Relaxed structures: Fm-3m NaBr(100) on I-42d ZnSnAs2(100)

4 cells of NaBr(100) on 1 of ZnSnAs2(100), with [001] along [010]; the film is strained by −0.6% and −0.7% in the plane and +0.5% along its normal. The learned potential PET-MAD placed the film on the substrate, for up to three pairs of terminations. DFT then relaxed up to 6 Å on each side of the interface, with the rest of the substrate held and the rest of the film rigid, and the same atoms of each slab alone.

The interface (32 As, 28 Br, 28 Na, 16 Sn and 16 Zn atoms), relaxed in r2SCAN+rVV10:
120
Lattice="5.8506 0 0 0 11.709 0 0 0 57.6" pbc="T T F"
Sn 5.369 6.289 7.167
Zn 5.843 0.044 8.825
As 1.626 1.674 8.946
As 4.205 10.082 8.968
As 0.973 6.69 9.344
As 4.992 4.964 9.364
Zn 0.171 2.835 10.545
Sn 2.871 0.051 10.575
Zn 3.015 5.795 10.638
Sn 5.757 8.783 10.657
As 4.541 1.495 12.046
As 1.502 4.369 11.954
As 4.187 7.327 12.145
As 1.461 10.225 12.215
Zn 0 0 13.546
Sn 2.925 2.927 13.546
Sn 0 5.854 13.546
Zn 2.925 8.782 13.546
As 4.388 10.245 14.871
As 1.325 1.464 15.009
As 1.6 7.318 15.009
As 4.388 4.391 15.147
Sn 2.925 0 16.472
Zn 0 2.927 16.472
Zn 2.925 5.854 16.472
Sn 0 8.782 16.472
As 1.463 4.391 17.797
As 4.526 1.464 17.934
As 4.25 7.318 17.934
As 1.463 10.245 18.072
Zn 0 0 19.397
Sn 2.925 2.927 19.397
Sn 0 5.854 19.397
Zn 2.925 8.782 19.397
As 4.388 10.245 20.722
As 1.325 1.464 20.86
As 1.6 7.318 20.86
As 4.388 4.391 20.997
Sn 2.925 0 22.322
Zn 0 2.927 22.322
Zn 2.925 5.854 22.322
Sn 0 8.782 22.322
As 1.463 4.391 23.647
As 4.526 1.464 23.785
As 4.25 7.318 23.785
As 1.463 10.245 23.923
Zn 0 0 25.248
Sn 2.925 2.927 25.248
Sn 0 5.854 25.248
Zn 2.925 8.782 25.248
As 4.401 10.227 26.533
As 1.326 1.474 26.71
As 1.598 7.324 26.693
As 4.37 4.403 26.856
Sn 2.926 11.663 28.125
Zn 0.058 2.983 28.181
Zn 2.912 5.912 28.214
Sn 5.79 8.725 28.166
As 1.146 4.734 29.648
As 4.651 1.306 29.671
As 4.51 7.071 29.704
As 1.28 10.389 29.733
Sn 2.915 3.083 30.035
Zn 2.856 8.665 30.121
Br 1.552 1.602 32.631
Br 4.269 4.318 32.568
Na 4.5 1.356 32.746
Na 1.319 4.581 32.712
Na 4.533 7.332 32.679
Br 1.588 7.452 32.669
Br 4.366 10.23 32.715
Na 1.433 10.372 32.749
Na 1.514 1.548 35.629
Br 4.435 1.514 35.643
Na 4.365 4.422 35.629
Br 1.446 4.469 35.619
Br 4.444 7.331 35.626
Na 1.523 7.411 35.622
Na 4.401 10.27 35.632
Br 1.477 10.335 35.66
Br 1.488 1.522 38.591
Na 4.413 1.522 38.591
Na 1.488 4.449 38.591
Br 4.413 4.449 38.591
Br 1.488 7.377 38.591
Na 4.413 7.377 38.591
Na 1.488 10.304 38.591
Br 4.413 10.304 38.591
Na 1.488 1.522 41.55
Br 4.413 1.522 41.55
Br 1.488 4.449 41.55
Na 4.413 4.449 41.55
Na 1.488 7.377 41.55
Br 4.413 7.377 41.55
Br 1.488 10.304 41.55
Na 4.413 10.304 41.55
Br 1.488 1.522 44.509
Na 4.413 1.522 44.509
Na 1.488 4.449 44.509
Br 4.413 4.449 44.509
Br 1.488 7.377 44.509
Na 4.413 7.377 44.509
Na 1.488 10.304 44.509
Br 4.413 10.304 44.509
Na 1.499 1.527 47.487
Br 4.417 1.521 47.45
Br 1.492 4.449 47.45
Na 4.424 4.454 47.487
Na 1.499 7.381 47.487
Br 4.417 7.376 47.45
Br 1.492 10.303 47.45
Na 4.424 10.309 47.487
Na 4.418 1.522 50.355
Na 1.493 4.449 50.355
Na 4.418 7.377 50.355
Na 1.493 10.304 50.355
Br 1.493 1.52 50.489
Br 4.418 4.447 50.489
Br 1.493 7.374 50.489
Br 4.418 10.302 50.489

The strained slab of Fm-3m NaBr(100) alone (28 Br and 28 Na atoms), relaxed in r2SCAN+rVV10:
56
Lattice="5.8506 0 0 0 11.709 0 0 0 32" pbc="T T F"
Br 1.498 1.538 7.071
Br 4.425 4.463 7.071
Br 1.494 7.388 7.064
Br 4.423 10.319 7.062
Na 4.425 1.537 7.2
Na 1.495 4.464 7.204
Na 4.425 7.384 7.204
Na 1.494 10.325 7.202
Na 1.494 1.539 10.056
Br 4.417 1.537 10.1
Br 1.497 4.464 10.102
Na 4.42 4.463 10.056
Na 1.493 7.391 10.056
Br 4.416 7.394 10.102
Br 1.493 10.315 10.101
Na 4.418 10.318 10.056
Br 1.489 1.536 13.039
Na 4.415 1.536 13.039
Na 1.489 4.464 13.039
Br 4.415 4.464 13.039
Br 1.489 7.391 13.039
Na 4.415 7.391 13.039
Na 1.489 10.318 13.039
Br 4.415 10.318 13.039
Na 1.489 1.536 15.998
Br 4.415 1.536 15.998
Br 1.489 4.464 15.998
Na 4.415 4.464 15.998
Na 1.489 7.391 15.998
Br 4.415 7.391 15.998
Br 1.489 10.318 15.998
Na 4.415 10.318 15.998
Br 1.489 1.536 18.957
Na 4.415 1.536 18.957
Na 1.489 4.464 18.957
Br 4.415 4.464 18.957
Br 1.489 7.391 18.957
Na 4.415 7.391 18.957
Na 1.489 10.318 18.957
Br 4.415 10.318 18.957
Na 1.5 1.541 21.935
Br 4.418 1.536 21.899
Br 1.493 4.463 21.899
Na 4.425 4.468 21.935
Na 1.5 7.396 21.935
Br 4.418 7.39 21.899
Br 1.493 10.318 21.899
Na 4.425 10.323 21.935
Na 4.42 1.536 24.803
Na 1.494 4.464 24.803
Na 4.42 7.391 24.803
Na 1.494 10.318 24.803
Br 1.494 1.534 24.938
Br 4.419 4.462 24.938
Br 1.494 7.389 24.938
Br 4.419 10.316 24.938

The interface (32 As, 28 Br, 28 Na, 16 Sn and 16 Zn atoms), relaxed in r2SCAN+rVV10:
120
Lattice="5.8506 0 0 0 11.709 0 0 0 57.6" pbc="T T F"
As 1.032 0.709 6.805
As 5.17 10.6 6.83
Sn 0.461 8.628 8.366
Sn 3.039 11.505 8.35
Zn 0.359 2.326 8.498
Zn 2.297 6.576 8.776
As 1.407 4.38 9.531
As 4.421 1.465 9.837
As 4.326 7.476 9.758
As 1.544 10.243 10.104
Sn 5.789 5.855 11.221
Zn 5.836 0.019 11.267
Sn 2.889 2.984 11.262
Zn 2.964 8.775 11.334
As 4.388 10.245 12.595
As 1.325 1.464 12.733
As 1.6 7.318 12.733
As 4.388 4.391 12.87
Sn 2.925 0 14.195
Zn 0 2.927 14.195
Zn 2.925 5.854 14.195
Sn 0 8.782 14.195
As 1.463 4.391 15.521
As 4.526 1.464 15.658
As 4.25 7.318 15.658
As 1.463 10.245 15.796
Zn 0 0 17.121
Sn 2.925 2.927 17.121
Sn 0 5.854 17.121
Zn 2.925 8.782 17.121
As 4.388 10.245 18.446
As 1.325 1.464 18.583
As 1.6 7.318 18.583
As 4.388 4.391 18.721
Sn 2.925 0 20.046
Zn 0 2.927 20.046
Zn 2.925 5.854 20.046
Sn 0 8.782 20.046
As 1.463 4.391 21.371
As 4.526 1.464 21.509
As 4.25 7.318 21.509
As 1.463 10.245 21.646
Zn 0 0 22.971
Sn 2.925 2.927 22.971
Sn 0 5.854 22.971
Zn 2.925 8.782 22.971
As 4.388 10.245 24.296
As 1.325 1.464 24.434
As 1.6 7.318 24.434
As 4.388 4.391 24.572
Zn 5.784 2.893 25.835
Sn 2.99 0 25.938
Zn 2.925 5.857 25.909
Sn 0.048 8.856 25.894
As 1.373 4.348 27.061
As 4.361 7.334 27.295
As 4.439 1.605 27.431
As 1.508 10.267 27.635
Zn 0.595 0.719 28.459
Zn 2.575 8.244 28.594
Sn 2.452 2.745 28.827
Sn 5.724 5.655 28.768
As 1.892 6.611 30.231
As 3.589 4.772 30.258
Br 4.284 1.256 32.789
Br 1.372 10.063 32.811
Na 1.361 1.248 33.033
Br 1.309 4.123 33.048
Br 4.345 7.169 33.048
Na 4.296 10.055 33.033
Na 4.264 4.199 33.125
Na 1.391 7.109 33.122
Br 1.355 1.246 35.947
Na 4.281 1.271 35.886
Na 1.359 10.044 35.89
Br 4.285 10.07 35.946
Na 1.345 4.184 35.963
Br 4.269 4.184 35.999
Br 1.372 7.128 35.998
Na 4.298 7.13 35.96
Na 1.355 1.269 38.913
Br 4.28 1.269 38.913
Br 1.355 4.196 38.913
Na 4.28 4.196 38.913
Na 1.355 7.123 38.913
Br 4.28 7.123 38.913
Br 1.355 10.05 38.913
Na 4.28 10.05 38.913
Br 1.355 1.269 41.873
Na 4.28 1.269 41.873
Na 1.355 4.196 41.873
Br 4.28 4.196 41.873
Br 1.355 7.123 41.873
Na 4.28 7.123 41.873
Na 1.355 10.05 41.873
Br 4.28 10.05 41.873
Na 1.355 1.269 44.832
Br 4.28 1.269 44.832
Br 1.355 4.196 44.832
Na 4.28 4.196 44.832
Na 1.355 7.123 44.832
Br 4.28 7.123 44.832
Br 1.355 10.05 44.832
Na 4.28 10.05 44.832
Br 1.358 1.268 47.773
Na 4.291 1.273 47.809
Na 1.366 4.2 47.809
Br 4.284 4.195 47.773
Br 1.358 7.122 47.773
Na 4.291 7.128 47.809
Br 4.284 10.05 47.773
Na 1.366 10.055 47.809
Na 1.36 1.269 50.678
Na 4.285 4.196 50.678
Na 1.36 7.123 50.678
Na 4.285 10.05 50.678
Br 4.285 1.266 50.812
Br 1.359 4.194 50.812
Br 4.285 7.121 50.812
Br 1.359 10.048 50.812
